Relaxed point defects in Mg2Ge2AlP5 (I-4)

Each is one defect in a periodic cell, named by the atoms that it adds and removes. Nearby atoms may have rearranged, and its site needn't be the most stable one. Unless it was free, the lattice is the bulk crystal's, which may come from another functional.

One Ge vacancy (Al16Ge31Mg32P80, charge -3, atomic moments summing to 0.5 μB), relaxed in r2SCAN:
159
Lattice="11.3797 0 0 0 11.3797 0 2.8449 2.8449 26.8335" pbc="T T T"
P 1.517 1.498 1.374
P 7.207 1.497 1.37
P 4.173 4.194 1.373
P 9.863 4.194 1.368
P 1.516 7.187 1.367
P 7.207 7.19 1.372
P 4.172 9.884 1.368
P 9.862 9.881 1.374
Al 5.689 2.843 2.632
Al 11.378 2.846 2.633
Al 5.688 8.537 2.632
Al 11.382 8.535 2.633
Al 2.842 5.691 2.686
Al 8.537 5.691 2.685
Al 2.845 11.378 2.688
Al 8.534 11.38 2.688
P 4.376 1.358 3.943
P 10.065 1.36 3.941
P 1.31 4.333 3.942
P 7.006 4.33 3.935
P 10.069 7.048 3.942
P 4.372 7.051 3.938
P 1.313 10.021 3.942
P 7 10.022 3.942
Mg 2.837 2.84 5.317
Mg 8.533 2.845 5.32
Ge 5.69 5.69 5.318
Ge 11.378 5.69 5.337
Mg 2.844 8.535 5.321
Mg 8.54 8.54 5.316
Ge 5.689 11.38 5.336
Ge 11.378 11.38 5.333
P 1.395 1.287 6.679
P 7.09 1.287 6.68
P 4.293 4.399 6.654
P 9.979 4.399 6.682
P 1.398 6.98 6.682
P 7.086 6.982 6.655
P 4.286 10.094 6.681
P 9.982 10.093 6.681
Ge 2.856 5.684 8.001
Ge 8.521 5.696 8.003
Ge 2.839 11.38 8.028
Ge 8.534 11.379 8.027
Mg 5.675 2.84 8.071
Mg 11.369 2.83 8.092
Mg 5.703 8.541 8.071
Mg 11.386 8.548 8.092
P 1.617 4.252 9.342
P 4.112 7.104 9.348
P 9.757 7.131 9.345
P 4.097 1.415 9.38
P 9.779 1.41 9.397
P 7.265 4.276 9.35
P 1.597 9.968 9.398
P 7.28 9.965 9.383
Mg 11.378 5.691 10.639
Ge 8.516 2.867 10.743
Mg 5.687 5.689 10.736
Ge 2.862 8.511 10.744
Ge 2.827 2.826 10.764
Ge 8.547 8.553 10.77
Mg 5.689 11.381 10.756
Mg 11.378 11.38 10.806
P 9.958 4.164 11.995
P 1.42 7.216 11.996
P 1.392 1.623 12.119
P 7.123 1.571 12.089
P 4.279 4.098 12.074
P 7.095 7.277 12.075
P 4.255 9.809 12.089
P 9.985 9.759 12.121
Ge 5.673 2.815 13.447
Mg 2.842 5.695 13.437
Mg 8.537 5.684 13.438
Ge 5.704 8.564 13.447
Ge 11.243 2.849 13.477
Ge 11.516 8.531 13.478
Mg 2.696 11.282 13.523
Mg 8.68 11.478 13.524
P 6.954 4.23 14.787
P 12.622 4.271 14.755
P 4.425 7.149 14.788
P 10.138 7.107 14.757
P 6.989 9.994 14.769
P 4.389 12.763 14.769
P 12.435 10.019 14.875
P 10.324 12.739 14.874
Mg 8.628 2.738 16.023
Mg 2.751 8.64 16.025
Mg 2.685 2.705 16.139
Ge 5.689 5.688 16.1
Ge 11.379 5.687 16.121
Mg 8.695 8.675 16.139
Ge 5.691 11.38 16.138
P 4.212 4.409 17.414
P 7.168 6.971 17.411
P 10.096 10.377 17.423
P 12.665 12.382 17.423
P 9.952 4.404 17.457
P 12.806 6.972 17.456
P 4.254 10.123 17.478
P 7.127 12.635 17.479
Mg 11.4 2.723 18.683
Mg 5.69 2.861 18.741
Mg 5.692 8.518 18.739
Mg 11.361 8.655 18.681
Ge 2.823 5.684 18.799
Ge 8.558 5.697 18.796
Ge 8.551 11.317 18.814
Ge 2.83 11.44 18.815
P 12.915 4.213 20.118
P 7.25 4.272 20.145
P 4.133 7.109 20.146
P 9.845 7.167 20.117
P 7.204 9.923 20.184
P 12.973 9.932 20.157
P 4.179 12.833 20.184
P 9.788 12.826 20.158
Ge 2.852 2.849 21.477
Ge 8.536 2.859 21.486
Mg 5.691 5.689 21.512
Mg 11.381 5.69 21.467
Ge 2.847 8.523 21.487
Ge 8.532 8.532 21.477
Mg 11.382 11.38 21.464
Mg 5.692 11.38 21.555
P 4.196 4.163 22.892
P 9.898 4.173 22.883
P 7.185 7.217 22.891
P 12.864 7.208 22.883
P 4.197 9.831 22.906
P 9.898 9.848 22.875
P 7.186 12.931 22.905
P 12.865 12.912 22.875
Al 2.843 5.691 24.138
Al 8.538 5.689 24.138
Al 2.836 11.377 24.127
Al 8.545 11.383 24.126
Al 5.683 2.849 24.193
Al 11.382 2.847 24.177
Al 5.699 8.531 24.192
Al 11.379 8.533 24.177
P 7.037 4.362 25.463
P 12.729 4.357 25.462
P 4.345 7.019 25.463
P 10.032 7.023 25.462
P 12.725 10.049 25.457
P 7.045 10.056 25.456
P 4.335 12.705 25.457
P 10.035 12.712 25.457
Mg 8.536 2.844 26.824
Ge 5.69 5.69 26.829
Ge 11.38 5.69 26.823
Mg 2.845 8.536 26.823
Mg 8.535 8.538 26.828
Ge 5.69 11.381 26.821
Ge 11.38 11.381 26.823
Mg 2.845 14.223 26.829

One interstitial P atom (Al16Ge32Mg32P81, charge +1), loosely relaxed in r2SCAN:
161
Lattice="11.3797 0 0 0 11.3797 0 2.8449 2.8449 26.8335" pbc="T T T"
Mg 11.292 5.679 0.005
Mg 11.302 11.358 0.026
P 7.031 7.179 1.234
P 7.153 1.472 1.319
P 4.088 4.174 1.288
P 1.43 1.517 1.37
P 9.749 4.228 1.422
P 1.436 7.172 1.379
P 9.79 9.821 1.411
P 4.084 9.879 1.352
Al 5.486 2.703 2.512
Al 8.033 5.49 2.53
Al 2.805 5.672 2.639
Al 5.618 8.529 2.578
Al 11.318 2.874 2.659
Al 11.38 8.579 2.669
Al 2.764 11.377 2.667
Al 8.493 11.408 2.653
P 4.245 1.334 3.934
P 10.042 1.352 3.944
P 6.757 4.065 3.886
P 4.331 7.029 3.905
P 6.897 10.097 3.857
P 1.328 4.33 3.95
P 1.319 10.036 3.978
P 8.651 6.474 4.559
P 10.524 7.494 4.624
Ge 5.57 5.553 5.205
Mg 2.839 2.861 5.346
Mg 8.567 2.92 5.274
Mg 2.871 8.544 5.326
Mg 8.474 8.967 5.339
Ge 5.655 11.445 5.292
Ge 11.391 11.416 5.347
Ge 11.659 5.672 5.534
P 7.364 6.741 6.321
P 7.121 1.324 6.636
P 1.438 1.283 6.714
P 10.124 4.346 6.703
P 4.344 4.356 6.74
P 4.348 10.097 6.654
P 10.027 10.19 6.79
P 1.632 6.952 6.859
Mg 5.837 8.523 7.909
Ge 8.679 5.582 8.048
Mg 11.434 8.507 8.044
Ge 2.899 11.362 8.01
Ge 8.557 11.472 8.04
Mg 5.765 2.807 8.106
Ge 3.032 5.672 8.141
Mg 11.481 2.826 8.169
P 7.338 9.938 9.321
P 4.148 1.389 9.387
P 9.816 1.442 9.438
P 1.708 4.283 9.444
P 7.34 4.261 9.407
P 4.33 7.113 9.398
P 9.849 7.087 9.374
P 1.669 9.932 9.363
Ge 2.97 8.539 10.709
Ge 8.586 8.526 10.721
Mg 5.753 11.345 10.714
Mg 11.443 11.354 10.71
Ge 2.91 2.809 10.769
Ge 8.58 2.853 10.795
Mg 5.796 5.667 10.826
Mg 11.449 5.691 10.75
P 1.514 7.282 12.047
P 1.451 1.568 12.081
P 7.147 1.565 12.088
P 4.323 4.076 12.101
P 10.009 4.124 12.103
P 7.19 7.29 12.115
P 4.328 9.81 12.093
P 10.011 9.79 12.055
Ge 11.417 2.837 13.438
Mg 2.883 5.675 13.432
Ge 5.736 8.539 13.441
Ge 11.446 8.534 13.402
Mg 2.877 11.376 13.444
Mg 8.579 11.359 13.435
Ge 5.731 2.819 13.454
Mg 8.584 5.69 13.474
P 6.975 4.26 14.786
P 12.669 4.261 14.781
P 4.463 7.111 14.768
P 10.183 7.125 14.765
P 6.977 9.96 14.791
P 12.666 9.956 14.777
P 4.452 12.8 14.793
P 10.145 12.802 14.775
Mg 2.861 2.838 16.139
Mg 8.554 2.833 16.135
Ge 5.706 5.684 16.129
Ge 11.406 5.687 16.128
Mg 2.866 8.526 16.122
Mg 8.566 8.524 16.114
Ge 5.705 11.374 16.139
Ge 11.392 11.371 16.127
P 4.264 4.444 17.471
P 9.956 4.444 17.465
P 7.138 6.941 17.458
P 12.827 6.941 17.471
P 4.259 10.13 17.472
P 9.948 10.131 17.466
P 7.129 12.629 17.479
P 12.819 12.622 17.469
Mg 5.682 2.838 18.776
Mg 11.372 2.832 18.767
Ge 2.845 5.686 18.846
Ge 8.532 5.685 18.839
Mg 5.685 8.521 18.765
Mg 11.365 8.521 18.765
Ge 2.837 11.37 18.849
Ge 8.531 11.372 18.847
P 12.921 4.24 20.147
P 12.905 9.931 20.15
P 7.234 4.245 20.154
P 4.12 7.136 20.16
P 9.801 7.136 20.16
P 7.228 9.928 20.151
P 4.115 12.825 20.159
P 9.805 12.827 20.16
Ge 2.814 2.838 21.501
Ge 8.504 2.837 21.505
Mg 5.664 5.678 21.525
Mg 11.349 5.675 21.51
Ge 2.808 8.528 21.492
Ge 8.499 8.527 21.506
Mg 5.664 11.367 21.516
Mg 11.348 11.373 21.527
P 4.163 4.153 22.881
P 9.856 4.154 22.882
P 7.132 7.222 22.892
P 12.821 7.217 22.866
P 4.151 9.848 22.867
P 9.849 9.843 22.886
P 7.131 12.912 22.881
P 12.821 12.921 22.883
Al 2.787 5.679 24.125
Al 8.486 5.674 24.13
Al 2.795 11.381 24.124
Al 8.481 11.375 24.128
Al 5.635 2.834 24.192
Al 11.334 2.847 24.198
Al 5.61 8.528 24.173
Al 11.338 8.526 24.175
P 6.977 4.353 25.447
P 4.252 7.022 25.442
P 9.989 7.01 25.429
P 12.686 10.039 25.438
P 6.927 10.073 25.413
P 9.992 12.691 25.443
P 12.684 4.357 25.471
P 4.263 12.716 25.458
Mg 8.401 8.506 26.69
Ge 5.59 5.673 26.78
Ge 11.32 5.697 26.812
Ge 11.328 11.347 26.799
Ge 5.598 11.38 26.817
Mg 8.472 14.188 26.792

One interstitial P atom (Al16Ge32Mg32P81, charge +3), loosely relaxed in r2SCAN:
161
Lattice="11.3797 0 0 0 11.3797 0 2.8449 2.8449 26.8335" pbc="T T T"
P 9.832 4.163 1.337
P 7.196 7.175 1.258
P 4.162 9.85 1.348
P 9.852 9.863 1.294
P 7.211 1.417 1.373
P 1.533 1.493 1.389
P 4.141 4.153 1.376
P 1.442 7.18 1.36
Al 5.677 8.457 2.545
Al 5.682 2.775 2.571
Al 11.354 2.843 2.581
Al 8.441 5.648 2.573
Al 2.776 5.677 2.617
Al 11.334 8.594 2.592
Al 2.855 11.336 2.652
Al 8.612 11.326 2.655
P 4.456 1.245 3.918
P 10.071 1.351 3.916
P 6.963 4.292 3.891
P 1.226 4.377 3.915
P 4.307 7.04 3.876
P 1.303 10.004 3.926
P 9.933 7.051 3.954
P 7.086 9.843 3.994
P 7.847 7.73 4.538
Mg 2.849 2.82 5.191
Mg 8.507 2.818 5.233
Ge 5.513 5.569 5.176
Mg 2.82 8.522 5.274
Ge 11.445 11.436 5.262
Ge 11.349 5.695 5.38
Ge 5.73 11.318 5.393
P 7.031 6.905 6.493
P 1.436 1.33 6.633
P 9.976 4.333 6.646
P 7.102 1.301 6.676
P 4.234 4.359 6.65
P 1.386 6.992 6.681
P 4.246 10.089 6.666
P 10.098 10.253 6.734
Mg 8.557 8.595 7.478
Mg 5.678 2.855 8.045
Ge 8.582 5.58 7.986
Ge 2.816 5.673 7.987
Ge 2.859 11.437 7.996
Ge 8.627 11.544 8.024
Mg 11.429 2.835 8.072
Mg 5.554 8.568 8.082
Mg 11.54 8.639 8.097
P 9.769 7.165 9.272
P 7.341 9.963 9.282
P 4.109 1.452 9.361
P 9.822 1.503 9.443
P 1.597 4.282 9.372
P 7.248 4.303 9.359
P 4.087 7.061 9.363
P 1.661 10.04 9.416
Ge 2.848 2.857 10.741
Mg 11.404 5.718 10.7
Ge 2.882 8.555 10.734
Mg 5.689 11.399 10.691
Ge 8.536 2.911 10.766
Mg 5.672 5.695 10.766
Ge 8.53 8.543 10.786
Mg 11.398 11.408 10.761
P 7.107 1.606 12.037
P 1.418 7.305 12.034
P 4.319 9.802 12.05
P 1.42 1.617 12.078
P 4.267 4.108 12.076
P 9.96 4.181 12.069
P 7.104 7.275 12.075
P 9.972 9.806 12.06
Ge 5.681 2.841 13.433
Ge 11.382 2.888 13.425
Mg 2.835 5.712 13.42
Ge 11.388 8.543 13.438
Mg 2.857 11.387 13.408
Mg 8.534 11.406 13.423
Mg 8.531 5.711 13.477
Ge 5.704 8.555 13.451
P 12.644 9.977 14.746
P 10.125 12.824 14.742
P 6.939 4.265 14.763
P 12.638 4.295 14.765
P 4.435 7.121 14.754
P 10.129 7.133 14.778
P 6.964 9.978 14.768
P 4.432 12.797 14.762
Mg 8.533 2.847 16.121
Mg 2.841 2.851 16.109
Ge 5.684 5.691 16.123
Ge 11.384 5.703 16.135
Mg 2.841 8.543 16.114
Mg 8.536 8.548 16.136
Ge 5.689 11.383 16.132
Ge 11.382 11.397 16.111
P 9.951 10.147 17.448
P 12.817 12.636 17.449
P 4.249 4.443 17.451
P 9.945 4.444 17.453
P 7.127 6.933 17.452
P 12.821 6.948 17.462
P 4.251 10.13 17.455
P 7.128 12.63 17.459
Mg 5.684 2.845 18.756
Mg 11.375 2.84 18.762
Ge 2.845 5.689 18.838
Ge 8.532 5.683 18.838
Mg 5.684 8.527 18.758
Mg 11.375 8.541 18.757
Ge 2.836 11.377 18.834
Ge 8.537 11.379 18.838
P 7.242 4.234 20.143
P 12.936 4.237 20.139
P 4.132 7.132 20.147
P 9.822 7.135 20.137
P 7.247 9.923 20.136
P 12.929 9.929 20.146
P 4.129 12.822 20.136
P 9.826 12.817 20.152
Ge 2.843 2.838 21.484
Ge 8.531 2.833 21.489
Mg 5.684 5.677 21.509
Mg 11.375 5.682 21.498
Ge 2.839 8.529 21.488
Ge 8.522 8.517 21.487
Mg 5.686 11.37 21.493
Mg 11.368 11.359 21.526
P 4.2 4.143 22.872
P 9.889 4.148 22.863
P 7.166 7.209 22.875
P 12.859 7.211 22.869
P 4.206 9.834 22.863
P 9.873 9.818 22.883
P 7.166 12.9 22.868
P 12.866 12.904 22.862
Al 2.839 5.676 24.109
Al 8.523 5.668 24.11
Al 2.848 11.371 24.098
Al 8.509 11.357 24.115
Al 5.686 2.831 24.172
Al 11.379 2.836 24.154
Al 5.673 8.514 24.173
Al 11.363 8.501 24.175
P 7.033 4.343 25.445
P 12.733 4.335 25.434
P 4.328 6.999 25.445
P 12.727 10.033 25.405
P 4.328 12.704 25.44
P 10.019 12.7 25.406
P 10.017 6.972 25.453
P 7.006 10.027 25.454
Ge 11.372 11.364 26.726
Mg 2.866 2.856 26.8
Ge 11.372 5.632 26.793
Ge 5.678 5.667 26.793
Mg 8.491 8.48 26.774
Mg 14.191 8.51 26.773
Ge 5.653 11.363 26.798
Mg 8.522 14.19 26.78

One interstitial P atom (Al16Ge32Mg32P81, charge -1), loosely relaxed in r2SCAN:
161
Lattice="11.3797 0 0 0 11.3797 0 2.8449 2.8449 26.8335" pbc="T T T"
Ge 2.828 2.819 0.005
Mg 5.659 5.664 0.007
Mg 5.673 11.359 0.004
P 9.827 4.183 1.341
P 4.15 9.849 1.349
P 1.495 1.466 1.361
P 7.182 1.485 1.362
P 4.137 4.173 1.38
P 1.481 7.169 1.362
P 7.162 7.18 1.351
P 9.828 9.873 1.362
Al 5.659 2.824 2.631
Al 11.33 2.817 2.588
Al 5.648 8.514 2.637
Al 11.331 8.512 2.623
Al 2.795 5.673 2.687
Al 8.475 5.67 2.651
Al 2.823 11.327 2.663
Al 8.492 11.357 2.687
P 4.361 1.293 3.896
P 10.028 1.344 3.91
P 1.224 4.313 3.889
P 6.966 4.322 3.926
P 4.334 7.022 3.94
P 9.959 7.049 3.901
P 1.293 9.975 3.92
P 6.952 10.007 3.94
Mg 2.772 2.766 5.163
Ge 11.236 5.648 5.244
Mg 8.47 2.808 5.292
Ge 5.64 5.659 5.329
Mg 2.805 8.482 5.338
Mg 8.414 8.492 5.328
Ge 11.346 11.347 5.266
Ge 5.653 11.361 5.35
P 4.26 4.219 6.535
P 1.342 1.281 6.602
P 1.295 6.86 6.556
P 9.911 10.091 6.575
P 7.048 1.284 6.706
P 9.863 4.396 6.657
P 6.941 7.001 6.744
P 4.246 10.067 6.686
Ge 2.677 5.416 7.752
Mg 11.275 8.473 7.903
Ge 2.779 11.378 7.948
Mg 11.28 2.801 7.98
Ge 8.44 5.707 8.011
Ge 8.561 11.383 7.979
Mg 5.662 2.859 8.137
Mg 5.513 8.561 8.274
P 3.805 6.847 9.044
P 1.38 9.989 9.193
P 1.498 4.146 9.31
P 9.784 7.082 9.346
P 7.351 9.946 9.322
P 4.059 1.352 9.379
P 9.739 1.462 9.373
P 7.17 4.405 9.47
Ge 2.524 8.326 10.32
Ge 2.85 2.847 10.693
Ge 8.496 2.926 10.725
Mg 11.385 5.659 10.669
Ge 8.593 8.544 10.73
Mg 5.749 11.354 10.659
Mg 11.367 11.439 10.709
Mg 5.525 6.082 10.789
P 4.633 8.795 10.848
P 7.117 1.606 12.038
P 4.29 4.157 12.013
P 1.373 7.254 12.044
P 1.479 1.569 12.082
P 10.002 4.105 12.072
P 9.987 9.837 12.074
P 7.272 7.305 12.199
P 4.739 10.072 12.547
Ge 5.699 2.873 13.384
Ge 11.442 2.853 13.412
Mg 2.932 5.783 13.392
Ge 11.38 8.544 13.411
Mg 8.54 11.412 13.427
Mg 8.632 5.663 13.483
Mg 2.877 11.416 13.51
Ge 6.045 8.614 13.709
P 12.72 4.298 14.746
P 6.989 4.243 14.77
P 10.169 7.128 14.829
P 4.573 7.152 14.809
P 12.667 9.937 14.781
P 4.505 12.84 14.825
P 10.18 12.817 14.77
P 7.239 10.014 15.084
Mg 8.586 2.843 16.121
Mg 2.898 2.874 16.132
Ge 5.744 5.66 16.138
Ge 11.458 5.694 16.122
Mg 2.929 8.549 16.107
Ge 11.432 11.388 16.129
Ge 5.784 11.436 16.195
Mg 8.717 8.49 16.355
P 4.306 4.435 17.506
P 10.004 4.442 17.467
P 7.166 6.892 17.519
P 12.891 6.944 17.469
P 4.312 10.158 17.483
P 12.865 12.651 17.467
P 10.087 10.171 17.591
P 7.194 12.686 17.555
Mg 11.413 2.838 18.781
Mg 5.72 2.858 18.835
Mg 5.732 8.533 18.766
Mg 11.478 8.508 18.824
Ge 2.879 11.388 18.848
Ge 2.893 5.692 18.862
Ge 8.583 5.655 18.874
Ge 8.596 11.395 18.889
P 7.288 4.24 20.208
P 12.964 4.246 20.168
P 4.174 7.145 20.176
P 9.86 7.13 20.169
P 7.284 9.931 20.166
P 12.989 9.939 20.191
P 4.154 12.821 20.187
P 9.866 12.84 20.21
Ge 2.856 2.839 21.523
Mg 5.707 5.684 21.542
Mg 11.401 5.677 21.544
Ge 2.883 8.531 21.532
Ge 8.555 8.52 21.516
Mg 5.711 11.363 21.538
Mg 11.404 11.362 21.548
Ge 8.562 2.839 21.551
P 4.215 4.15 22.899
P 9.91 4.159 22.918
P 7.185 7.218 22.895
P 12.878 7.222 22.897
P 4.224 9.842 22.914
P 9.9 9.838 22.897
P 7.183 12.903 22.905
P 12.873 12.909 22.902
Al 2.846 5.679 24.15
Al 5.69 2.831 24.213
Al 11.386 2.835 24.216
Al 8.532 5.684 24.156
Al 5.695 8.515 24.214
Al 11.378 8.523 24.208
Al 2.844 11.37 24.154
Al 8.533 11.364 24.158
P 7.034 4.352 25.464
P 12.725 4.357 25.463
P 4.339 6.999 25.463
P 10.019 7.012 25.461
P 7.029 10.034 25.462
P 12.716 10.045 25.46
P 4.335 12.694 25.461
P 10.025 12.701 25.458
Ge 11.354 5.672 26.824
Mg 14.207 8.514 26.823
Ge 5.667 11.351 26.828
Ge 11.356 11.365 26.83
Mg 14.204 14.2 26.83

One interstitial P atom (Al16Ge32Mg32P81, charge -3), loosely relaxed in r2SCAN:
161
Lattice="11.3797 0 0 0 11.3797 0 2.8449 2.8449 26.8335" pbc="T T T"
Mg 5.617 5.733 0.115
Ge 2.805 8.551 0.052
Ge 8.491 8.555 0.057
Mg 5.672 11.361 0.093
P 1.301 7.206 1.213
P 1.471 1.464 1.345
P 7.181 1.585 1.338
P 4.051 4.125 1.27
P 9.835 4.224 1.347
P 7.163 7.228 1.427
P 4.16 9.865 1.449
P 9.842 9.937 1.361
Al 2.497 5.517 2.408
Al 11.321 2.827 2.608
Al 5.635 2.917 2.635
Al 11.321 8.555 2.646
Al 8.572 11.547 2.649
Al 8.502 5.722 2.707
Al 2.82 11.388 2.708
Al 5.605 8.466 2.852
P 4.057 6.729 3.449
P 7.078 10.244 3.796
P 4.347 1.411 3.946
P 1.199 4.277 3.922
P 10.065 1.416 3.983
P 6.938 4.411 3.951
P 10.008 7.088 3.987
P 1.328 9.986 3.965
Mg 3.089 8.425 5.128
Ge 5.551 5.903 5.218
P 5.791 8.204 5.215
Mg 2.826 2.915 5.306
Mg 8.52 2.958 5.339
Ge 11.384 5.726 5.329
Ge 5.733 11.438 5.29
Ge 11.374 11.366 5.322
Mg 8.328 8.482 5.381
P 1.467 7.04 6.611
P 1.383 1.31 6.664
P 7.1 1.356 6.704
P 10.132 4.348 6.724
P 4.29 4.478 6.653
P 4.305 10.136 6.68
P 9.941 10.072 6.65
P 7.33 6.665 6.938
Mg 5.821 8.449 7.855
Ge 2.844 5.723 7.977
Mg 11.423 8.56 8.028
Ge 8.547 11.395 7.978
Ge 2.897 11.462 7.96
Mg 11.446 2.807 8.125
Mg 5.749 2.985 8.062
Ge 8.809 5.595 8.198
P 4.145 7.135 9.322
P 7.301 9.939 9.324
P 1.645 10.013 9.35
P 9.82 1.372 9.411
P 4.129 1.501 9.366
P 1.614 4.311 9.416
P 7.435 4.234 9.496
P 9.998 7.107 9.534
Mg 5.756 5.718 10.642
Mg 5.706 11.377 10.641
Ge 2.897 2.893 10.732
Ge 8.593 8.545 10.691
Ge 2.89 8.554 10.668
Mg 11.437 11.366 10.727
Ge 8.556 2.736 10.806
Mg 11.476 5.66 10.882
P 7.106 1.496 12.144
P 1.464 1.609 12.084
P 9.977 4.039 12.133
P 4.336 4.146 12.08
P 1.523 7.314 12.13
P 7.146 7.296 12.059
P 4.301 9.813 12.054
P 9.982 9.813 12.093
Ge 5.706 2.836 13.426
Mg 2.906 5.69 13.449
Mg 8.549 5.685 13.394
Ge 5.714 8.546 13.397
Ge 11.409 8.543 13.412
Mg 2.866 11.375 13.407
Ge 11.42 2.826 13.457
Mg 8.56 11.348 13.483
P 6.975 4.264 14.777
P 12.672 4.272 14.797
P 4.468 7.13 14.79
P 10.142 7.112 14.763
P 6.954 9.934 14.812
P 12.653 9.963 14.787
P 4.431 12.803 14.787
P 10.147 12.799 14.813
Mg 2.86 2.843 16.142
Mg 8.546 2.845 16.127
Ge 5.71 5.684 16.118
Ge 11.386 5.69 16.123
Mg 2.856 8.534 16.115
Mg 8.554 8.515 16.13
Ge 5.692 11.378 16.128
Ge 11.396 11.372 16.144
P 9.95 4.443 17.477
P 4.265 4.451 17.48
P 7.135 6.928 17.478
P 12.82 6.943 17.471
P 4.25 10.135 17.475
P 9.949 10.124 17.482
P 7.131 12.627 17.475
P 12.822 12.629 17.487
Mg 5.69 2.842 18.78
Mg 11.379 2.846 18.774
Mg 5.679 8.523 18.758
Mg 11.382 8.531 18.786
Ge 2.848 5.697 18.854
Ge 8.54 5.688 18.86
Ge 2.846 11.379 18.86
Ge 8.534 11.376 18.854
P 7.229 9.918 20.139
P 7.246 4.238 20.163
P 12.928 4.248 20.155
P 4.126 7.148 20.17
P 9.818 7.143 20.17
P 12.93 9.937 20.168
P 4.128 12.829 20.167
P 9.823 12.832 20.156
Ge 2.827 2.845 21.517
Ge 8.528 2.835 21.522
Mg 5.682 5.689 21.533
Mg 11.37 5.688 21.538
Ge 2.829 8.537 21.533
Ge 8.509 8.537 21.518
Mg 5.675 11.354 21.524
Mg 11.371 11.387 21.539
P 4.192 4.155 22.87
P 9.887 4.157 22.887
P 7.148 7.225 22.888
P 12.829 7.234 22.89
P 4.19 9.846 22.903
P 9.857 9.873 22.868
P 7.162 12.879 22.86
P 12.844 12.921 22.893
Al 2.814 5.682 24.132
Al 5.678 2.809 24.168
Al 11.354 2.849 24.227
Al 8.512 5.688 24.153
Al 5.676 8.532 24.232
Al 11.317 8.561 24.19
Al 2.822 11.384 24.166
Al 8.508 11.381 24.183
P 7.044 4.279 25.4
P 12.683 4.396 25.447
P 4.329 6.969 25.419
P 9.959 7.08 25.444
P 12.639 10.092 25.417
P 4.335 12.71 25.44
P 6.999 10.066 25.485
P 10.002 12.722 25.478
Mg 14.123 8.505 26.704
Mg 14.193 2.843 26.805
Ge 5.668 5.578 26.764
Ge 11.329 5.764 26.809
